Relaxed point defects in AgSi2P3 (Cc)

Each is one defect in a periodic cell, named by the atoms that it adds and removes. Nearby atoms may have rearranged, and its site needn't be the most stable one. Unless it was free, the lattice is the bulk crystal's, which may come from another functional.

One interstitial H atom (Ag8HP24Si16, charge +1), loosely relaxed in r2SCAN:
49
Lattice="-5.3835 -5.7488 6.0944 -5.3835 5.7488 6.0944 -7.7286 -5.7488 -6.2698" pbc="T T T"
P -8.88 -6.636 -3.198
P -8.681 -3.009 -3.148
Si -9.931 -4.76 -2.404
Si -6.496 -2.819 -2.372
P -9.726 -8.452 -0.094
P -9.908 -4.785 -0.122
P -13.022 -2.678 -0.134
P -6.464 -2.681 -0.064
P -9.811 -1.093 -0.089
P -3.24 -1.092 0.021
P -13.075 -6.83 0.106
Ag -7.567 -4.739 0.604
Si -10.908 -6.678 0.672
Si -10.847 -2.872 0.667
Si -4.29 -2.887 0.73
Si -7.754 -0.938 0.666
Si -1.183 -0.942 0.784
P -10.984 -6.634 2.949
P -14.119 -4.607 2.968
P -10.787 -3 2.982
P -7.759 -0.895 2.962
P -10.846 1.137 3
P -7.508 2.733 3.011
P -7.572 -4.614 3.053
P -4.218 -3.028 3.062
Ag -5.353 -0.889 3.114
P -4.244 1.215 3.127
Ag -15.207 -6.7 3.552
Ag -11.925 -0.949 3.62
Ag -8.638 -6.711 3.662
Si -12.054 -4.745 3.711
Si -15.159 -2.811 3.688
Si -5.517 -4.76 3.8
Si -8.622 -2.83 3.776
Si -8.789 0.998 3.751
Si -5.354 2.966 3.828
H -5.271 -1.417 5.019
P -12.039 -4.814 5.999
P -8.767 0.935 6.038
P -5.473 -4.831 6.094
P -8.586 -2.692 6.097
P -11.9 -1.087 6.073
Ag -16.248 -4.749 6.646
Ag -9.708 -4.762 6.766
Si -12.931 -2.886 6.793
Si -9.847 -0.93 6.831
Ag -6.443 1.03 6.776
Si -6.439 -2.975 6.935
P -9.822 -0.874 9.12

One interstitial H atom (Ag8HP24Si16, charge -1), loosely relaxed in r2SCAN:
49
Lattice="-5.3835 -5.7488 6.0944 -5.3835 5.7488 6.0944 -7.7286 -5.7488 -6.2698" pbc="T T T"
P -8.887 -6.628 -3.238
P -8.695 -3.009 -3.184
Si -9.949 -4.758 -2.429
Si -6.523 -2.827 -2.405
P -9.834 -8.409 -0.229
P -13.141 -6.809 -0.122
P -9.946 -4.802 -0.136
P -12.985 -2.688 -0.071
P -6.503 -2.735 -0.086
P -9.804 -1.062 -0.055
P -3.255 -1.13 -0.003
Si -11.059 -6.694 0.57
Ag -7.581 -4.836 0.567
Si -10.816 -2.865 0.688
Si -4.333 -2.913 0.704
Si -7.723 -0.952 0.656
Si -1.197 -0.937 0.753
P -11.002 -6.652 2.877
P -14.131 -4.581 2.959
P -7.593 -4.613 3.033
P -10.789 -3.004 2.987
P -4.282 -3.006 3.004
P -7.711 -0.891 2.955
P -10.859 1.121 3.002
P -4.273 1.172 3.105
P -7.363 2.734 3.155
Ag -15.186 -6.686 3.573
Ag -8.66 -6.743 3.617
Si -15.233 -2.782 3.622
Si -12.063 -4.762 3.7
Ag -11.949 -0.958 3.685
Ag -5.365 -0.933 3.69
Si -8.756 1.018 3.727
Si -5.53 -4.76 3.774
Si -8.618 -2.811 3.764
Si -5.274 2.959 3.925
P -12.003 -4.858 5.974
P -8.837 0.896 6.031
P -5.546 -4.799 6.06
P -8.599 -2.688 6.079
P -12.015 -1.273 6.138
Ag -16.344 -4.72 6.618
Ag -9.668 -4.777 6.726
Si -9.941 -0.981 6.822
Ag -6.5 1.03 6.771
Si -6.432 -2.866 6.864
Si -13.1 -3.125 6.968
H -14.083 -4.129 7.577
P -9.811 -0.883 9.121
